Relaxed crystal structures

ScFe3Co4 (Im-3m), relaxed in r2SCAN:
{"group": "Im-3m", "cell": {"a": 5.809}, "sites": [["Sc", "2a", 0, 0, 0], ["Fe", "6b", 0, 0.5, 0.5], ["Co", "8c", 0.25, 0.25, 0.25]]}
